Relaxed structures from a DFT study of these cases:
- an O dangling bond (backed by one Si) with F in place of the O near the interface of SiO2 on Si(001)
- an O dangling bond (backed by one Si) near the interface of SiO2 on Si(001)

They can include metastable forms and reference structures, such as a clean host or a free molecule. Learned potentials proposed many of the starting structures, and made any amorphous part.

A periodic cell (FH5O85Si166), relaxed in r2SCAN:
257
Lattice="12.1738 0 0 0 12.1738 0 -0.3008 0.1299 29.8115" pbc="T T T"
O 0.98 8.313 0.002
O 5.985 6.059 0.103
Si 9.373 11.238 0.113
O 3.825 1.379 0.211
Si 2.475 8.937 0.403
Si 2.275 0.912 0.54
O 10.433 10.078 0.48
Si 4.496 5.542 0.641
Si 11.742 7.666 0.637
Si 7.128 10.555 0.631
Si 5.303 1.912 0.698
Si 11.922 3.899 0.731
Si 7.472 6.606 0.675
Si 9.574 3.274 0.893
O 9.891 0.295 1.011
Si 2.338 10.97 1.681
Si 3.532 7.33 1.826
Si 6.128 0.07 1.925
Si 1.129 2.424 1.948
Si 7.217 8.578 1.935
Si 10.922 9.422 1.926
Si 8.427 4.954 2.037
Si 12.115 5.857 1.987
Si 4.835 3.725 2.072
Si 9.675 1.384 2.219
Si 4.187 11.55 3.148
Si 5.338 7.999 3.244
Si 0.529 10.407 3.166
Si 2.931 3.13 3.317
Si 1.778 6.631 3.262
Si 9.053 9.083 3.333
Si 7.818 0.679 3.435
Si 11.595 1.773 3.45
Si 6.656 4.274 3.413
Si 10.26 5.544 3.389
Si 1.137 8.54 4.546
Si 3.557 1.21 4.564
Si 6.004 6.169 4.645
Si 4.764 9.795 4.632
Si 10.888 3.668 4.696
Si 2.377 4.907 4.725
Si 8.454 10.952 4.672
Si -0.036 12.1 4.724
Si 7.216 2.471 4.791
Si 9.664 7.333 4.763
Si 1.791 0.6 6.021
Si 5.343 1.825 6.024
Si 4.213 5.52 6.043
Si 11.533 7.962 6.023
Si 2.941 9.147 5.976
Si 6.606 10.36 6.015
Si 10.273 11.548 6.049
Si 9.076 3.063 6.082
Si 0.532 4.297 6.05
Si 7.812 6.727 6.063
Si 9.679 1.219 7.402
Si 1.153 2.446 7.372
Si 4.787 3.667 7.386
Si 8.439 4.894 7.417
Si -0.063 6.126 7.395
Si 3.577 7.345 7.383
Si 7.215 8.551 7.414
Si 10.889 9.747 7.422
Si 2.367 10.957 7.385
Si 5.995 12.186 7.383
Si 7.832 0.63 8.738
Si 11.504 1.848 8.748
Si 2.966 3.07 8.745
Si 6.61 4.264 8.763
Si 10.279 5.514 8.753
Si 1.762 6.718 8.753
Si 5.398 7.931 8.773
Si 9.052 9.137 8.777
Si 0.539 10.385 8.762
Si 4.181 11.564 8.753
Si -0.067 0.044 10.122
Si 3.57 1.237 10.097
Si 7.241 2.45 10.12
Si 10.905 3.684 10.111
Si 2.381 4.891 10.118
Si 5.995 6.085 10.138
Si 9.645 7.297 10.14
Si 1.131 8.54 10.099
Si 4.793 9.757 10.124
Si 8.442 10.989 10.106
Si 1.753 0.653 11.487
Si 5.399 1.837 11.453
Si 9.07 3.095 11.473
Si 0.574 4.27 11.478
Si 4.178 5.487 11.527
Si 7.822 6.671 11.514
Si 11.486 7.919 11.464
Si 2.956 9.129 11.451
Si 6.618 10.389 11.47
Si 10.265 11.619 11.462
Si 9.686 1.29 12.831
Si -0.028 6.095 12.818
Si 7.195 8.541 12.797
Si 10.837 9.76 12.775
Si 2.339 10.954 12.776
Si 6.003 12.217 12.839
Si 1.193 2.476 12.898
Si 4.815 3.629 12.858
Si 8.454 4.857 12.925
Si 3.539 7.339 12.864
Si 8.996 9.192 14.13
Si 0.505 10.318 14.097
Si 4.147 11.544 14.142
Si 7.836 0.742 14.174
Si 11.503 1.897 14.22
Si 10.361 5.508 14.196
Si 5.381 7.971 14.176
Si 3.055 3.004 14.294
Si 6.588 4.216 14.288
Si 1.742 6.687 14.26
Si -0.093 12.147 15.428
Si 5.982 6.152 15.498
Si 9.725 7.397 15.45
Si 8.372 11.058 15.451
Si 3.597 1.095 15.637
Si 10.933 3.709 15.647
Si 2.513 4.882 15.612
Si 1.056 8.54 15.566
Si 4.778 9.774 15.563
Si 7.163 2.389 15.765
Si 7.945 6.586 16.664
Si 10.286 11.435 16.732
Si 1.781 0.096 16.818
Si 2.833 9.343 16.833
Si 6.442 10.921 16.793
Si 8.905 3.555 16.907
Si 0.691 4.317 16.941
Si 11.259 8.46 16.899
Si 5.545 1.046 17.009
Si 4.311 5.569 17.026
O 8.313 5.067 17.159
O 10.741 9.955 17.271
O 2.327 10.814 17.335
O 0.414 5.775 17.616
H 4.801 4.34 17.722
H 10.042 0.15 17.9
O 7.831 7.621 17.92
O 1.268 0.758 18.216
O 1.039 3.346 18.211
O 3.059 8.408 18.17
O 6.879 10.155 18.193
O 9.265 3.111 18.446
O 11.363 7.846 18.412
Si 4.128 7.284 18.675
Si 7.012 8.668 18.83
Si 11.741 6.352 18.861
O 10.408 5.477 19.05
O 5.52 8.071 18.987
Si 1.588 2.087 19.06
Si 4.614 1.349 19.208
O 3.2 2.189 19.249
Si 9.687 4.151 19.626
O 4.337 12.02 19.802
O 3.716 6.639 20.117
O 5.626 2.14 20.2
O 0.485 6.365 20.18
O 7.829 8.8 20.216
O 0.793 1.969 20.467
O 10.768 3.409 20.535
O 8.406 4.637 20.452
H 2.154 10.98 20.585
O 6.067 5.709 20.826
Si 3.478 11.384 21.049
O 10.594 0.855 21.145
O 8.006 1.462 21.074
O 8.712 11.132 21.131
Si 11.543 2.179 21.203
Si 4.683 6.343 21.391
Si 6.559 2.022 21.517
Si 7.271 4.918 21.545
Si 8.132 9.678 21.539
Si 9.11 0.428 21.649
Si 0.566 6.88 21.692
O 4.246 10.121 21.697
F 1.776 7.876 21.866
O 6.742 3.504 22.141
O 11.384 7.653 22.063
O 3.341 0.356 22.191
O 5.045 7.693 22.194
O 3.99 5.237 22.347
O 6.749 9.779 22.356
O 9.238 9.013 22.493
O 5.866 1.056 22.63
O 0.797 5.609 22.647
Si 5.245 9.242 22.596
O 11.786 2.618 22.743
O 7.791 5.831 22.781
Si 4.339 1.121 23.2
O 3.91 2.672 23.173
O 9.986 4.554 23.206
Si 10.424 8.227 23.222
O 9.023 0.519 23.266
Si 3.886 4.216 23.595
Si 11.003 3.484 23.866
Si 8.976 5.637 23.864
O 9.777 7.02 24.093
Si 1.086 5.264 24.198
O 11.308 9.144 24.228
O 4.98 9.409 24.197
O 2.468 4.468 24.323
O 11.292 0.216 24.467
Si 9.841 0.913 24.593
O 4.246 0.428 24.67
O 5.059 4.489 24.686
O 10.088 2.501 24.76
O -0.088 4.293 24.757
O 1.139 6.648 25.016
O 1.695 11.975 24.958
O 4.813 7.029 25.133
O 8.418 5.105 25.275
Si 5.44 8.485 25.45
O 7.068 8.473 25.599
Si 0.222 12.144 25.609
Si 3.09 12.256 25.75
Si 11.187 9.365 25.84
O 9.054 0.421 25.892
Si 4.962 5.599 25.863
O 9.592 9.408 26.09
O -0.24 10.738 26.31
Si 1.126 7.357 26.47
O 2.269 8.502 26.489
O 0.32 1.306 26.562
O 11.872 8.117 26.633
Si 8.077 9.243 26.616
O 2.916 1.374 26.722
Si 7.767 5.056 26.746
O 6.3 5.729 26.749
O 3.316 10.984 26.717
O 3.696 5.233 26.778
O 7.456 10.728 26.82
O 4.826 8.952 26.88
O 7.471 3.531 27.178
Si 3.33 9.459 27.248
Si 8.276 12.073 27.185
Si 1.568 1.911 27.453
O 1.763 3.531 27.613
O 1.393 6.186 27.577
O 7.27 1.015 27.762
Si 2.488 4.989 27.812
O 8.746 5.849 27.77
O 8.179 8.447 28.017
Si 7.292 2.499 28.401
O 9.329 11.711 28.357
Si 8.749 7.133 28.795
O 3.022 9.366 28.836
O 1.283 1.193 28.88
H -0.151 4.272 29.135
O 5.899 2.603 29.239
H 6.04 10.468 29.199
O 8.568 2.78 29.347
O 3.161 5.145 29.28
O 10.278 7.41 29.325

A periodic cell (FH5O85Si166), relaxed in HSE06:
257
Lattice="12.1738 0 0 0 12.1738 0 -0.3008 0.1299 29.8115" pbc="T T T"
O 0.97 8.329 0.033
O 5.982 6.081 0.131
Si 9.372 11.262 0.135
O 3.824 1.379 0.25
Si 2.465 8.953 0.418
O 10.435 10.115 0.515
Si 2.272 0.923 0.568
Si 4.492 5.56 0.649
Si 5.302 1.917 0.72
Si 7.468 6.625 0.698
Si 11.729 7.685 0.658
Si 7.131 10.571 0.658
Si 11.912 3.913 0.767
Si 9.566 3.296 0.928
O 9.87 0.33 1.023
Si 2.332 10.982 1.704
Si 3.524 7.345 1.837
Si 10.917 9.44 1.949
Si 6.123 0.079 1.95
Si 1.123 2.436 1.972
Si 12.105 5.876 2.008
Si 7.211 8.595 1.957
Si 4.828 3.741 2.079
Si 8.419 4.977 2.063
Si 9.664 1.403 2.241
Si 0.526 10.418 3.186
Si 4.181 11.56 3.164
Si 2.927 3.146 3.328
Si 1.772 6.646 3.275
Si 5.329 8.014 3.256
Si 6.645 4.289 3.426
Si 10.254 5.562 3.409
Si 9.047 9.096 3.352
Si 7.81 0.692 3.457
Si 11.589 1.783 3.465
Si 3.551 1.224 4.572
Si 1.133 8.551 4.559
Si 4.756 9.806 4.645
Si 10.881 3.681 4.704
Si 2.37 4.922 4.734
Si 5.995 6.184 4.653
Si 8.446 10.964 4.686
Si -0.044 12.111 4.739
Si 7.207 2.487 4.803
Si 9.657 7.349 4.78
Si 1.785 0.614 6.026
Si 5.333 1.838 6.03
Si 4.206 5.534 6.049
Si 11.529 7.976 6.032
Si 2.934 9.16 5.986
Si 6.598 10.372 6.023
Si 9.068 3.078 6.087
Si 0.525 4.31 6.054
Si 7.802 6.741 6.069
Si 10.265 11.56 6.059
Si 9.67 1.234 7.403
Si 1.145 2.459 7.372
Si 4.778 3.681 7.387
Si 8.431 4.908 7.418
Si -0.07 6.138 7.397
Si 3.57 7.358 7.387
Si 7.206 8.563 7.418
Si 10.882 9.76 7.427
Si 2.36 10.971 7.387
Si 5.987 12.199 7.385
Si 7.823 0.644 8.735
Si 11.495 1.863 8.743
Si 2.957 3.083 8.742
Si 10.272 5.526 8.75
Si 6.601 4.276 8.759
Si 1.754 6.73 8.751
Si 5.39 7.943 8.773
Si 9.044 9.149 8.776
Si 0.532 10.4 8.761
Si 4.173 11.578 8.751
Si -0.076 0.06 10.115
Si 3.561 1.251 10.091
Si 7.232 2.463 10.113
Si 10.897 3.697 10.104
Si 2.372 4.902 10.111
Si 5.987 6.096 10.132
Si 9.636 7.308 10.134
Si 1.123 8.553 10.091
Si 4.785 9.771 10.117
Si 8.435 11.003 10.099
Si 5.391 1.851 11.442
Si 2.947 9.141 11.438
Si 1.744 0.668 11.477
Si 9.062 3.107 11.461
Si 0.566 4.28 11.467
Si 4.169 5.498 11.516
Si 7.814 6.68 11.504
Si 11.477 7.931 11.452
Si 6.61 10.404 11.457
Si 10.257 11.634 11.451
Si 5.997 0.058 12.823
Si 9.677 1.304 12.818
Si 4.804 3.641 12.845
Si -0.037 6.106 12.8
Si 3.53 7.35 12.845
Si 7.186 8.554 12.775
Si 10.829 9.774 12.757
Si 2.329 10.966 12.757
Si 1.184 2.489 12.886
Si 8.444 4.866 12.912
Si 5.373 7.983 14.15
Si 8.986 9.208 14.104
Si 0.497 10.329 14.076
Si 4.138 11.559 14.116
Si 7.827 0.758 14.159
Si 11.494 1.909 14.204
Si 10.353 5.517 14.175
Si 1.733 6.698 14.237
Si 3.046 3.017 14.28
Si 6.577 4.225 14.271
Si 9.714 7.411 15.415
Si 8.366 11.072 15.425
Si -0.102 12.156 15.405
Si 5.974 6.166 15.47
Si 1.051 8.55 15.54
Si 4.769 9.789 15.527
Si 3.587 1.102 15.613
Si 10.924 3.721 15.627
Si 2.501 4.898 15.592
Si 7.148 2.4 15.75
Si 7.937 6.604 16.631
Si 10.28 11.437 16.706
Si 1.775 0.099 16.791
Si 2.832 9.351 16.802
Si 6.432 10.932 16.756
Si 8.892 3.574 16.882
Si 0.684 4.323 16.923
Si 11.251 8.464 16.863
Si 5.529 1.046 16.988
Si 4.306 5.58 16.995
O 8.305 5.086 17.117
O 10.738 9.958 17.232
O 2.325 10.819 17.3
O 0.405 5.768 17.617
H 4.793 4.347 17.683
H 10.038 0.144 17.879
O 7.828 7.642 17.883
O 3.071 8.413 18.132
O 1.266 0.757 18.189
O 1.046 3.335 18.172
O 6.861 10.163 18.153
O 9.238 3.135 18.422
O 11.345 7.845 18.371
Si 4.134 7.292 18.646
Si 11.722 6.362 18.843
Si 7.009 8.683 18.796
Si 1.582 2.084 19.034
O 10.393 5.485 19.038
O 5.526 8.073 18.957
Si 4.598 1.331 19.2
O 3.192 2.181 19.232
Si 9.672 4.161 19.607
O 4.306 12.015 19.808
O 3.727 6.645 20.087
O 5.625 2.108 20.184
O 0.45 6.399 20.169
O 7.827 8.83 20.178
O 0.774 1.97 20.433
O 10.752 3.401 20.498
O 8.404 4.646 20.452
H 2.126 10.99 20.615
O 6.077 5.734 20.821
O 10.582 0.861 21.141
O 7.994 1.455 21.094
O 8.708 11.138 21.143
Si 3.456 11.39 21.066
Si 11.531 2.183 21.178
Si 4.682 6.351 21.369
Si 6.542 2.017 21.51
Si 7.264 4.92 21.538
Si 8.115 9.683 21.519
Si 9.105 0.43 21.662
Si 0.542 6.928 21.672
O 4.22 10.129 21.716
F 1.733 7.946 21.816
O 6.718 3.507 22.107
O 11.358 7.679 22.06
O 3.333 0.365 22.206
O 5.014 7.697 22.187
O 3.995 5.231 22.309
O 6.725 9.774 22.32
O 9.203 9.007 22.48
O 5.848 1.073 22.638
O 0.806 5.669 22.631
Si 5.228 9.242 22.593
O 11.777 2.636 22.711
O 7.776 5.806 22.793
Si 4.325 1.136 23.212
O 3.895 2.685 23.18
O 9.981 4.562 23.207
Si 10.392 8.237 23.217
O 9.037 0.524 23.277
Si 3.884 4.234 23.573
Si 11.009 3.496 23.845
Si 8.966 5.634 23.87
O 9.751 7.025 24.081
Si 1.089 5.297 24.174
O 11.265 9.154 24.228
O 4.991 9.405 24.195
O 2.47 4.507 24.292
O 11.299 0.234 24.486
Si 9.85 0.928 24.603
O 4.233 0.451 24.683
O 10.107 2.514 24.749
O -0.076 4.31 24.718
O 5.053 4.519 24.661
O 1.141 6.665 25.014
O 1.692 11.989 24.978
O 4.804 7.046 25.162
O 8.429 5.109 25.29
Si 5.433 8.501 25.466
O 7.057 8.498 25.631
Si 0.22 12.148 25.629
Si 11.175 9.367 25.841
Si 3.083 12.273 25.767
O 9.064 0.448 25.906
Si 4.957 5.602 25.859
O 9.587 9.406 26.117
O -0.248 10.736 26.307
Si 1.127 7.366 26.468
O 2.262 8.516 26.504
O 0.321 1.299 26.597
O 11.872 8.121 26.623
Si 8.072 9.263 26.642
O 2.912 1.385 26.743
O 6.296 5.724 26.737
O 3.304 11 26.732
Si 7.768 5.068 26.756
O 3.7 5.207 26.773
O 7.47 10.754 26.835
O 4.81 8.979 26.886
O 7.476 3.551 27.208
Si 8.29 12.098 27.201
Si 3.316 9.478 27.261
Si 1.566 1.917 27.478
O 1.761 3.537 27.636
O 1.405 6.19 27.564
O 7.29 1.04 27.779
Si 2.495 4.993 27.813
O 8.73 5.88 27.779
O 8.167 8.471 28.044
Si 7.296 2.518 28.428
O 9.331 11.728 28.38
Si 8.739 7.154 28.811
O 3.005 9.384 28.848
O 1.288 1.209 28.908
H -0.167 4.278 29.169
H 6.041 10.485 29.229
O 5.902 2.596 29.262
O 3.17 5.173 29.276
O 10.263 7.429 29.349
O 8.56 2.817 29.38
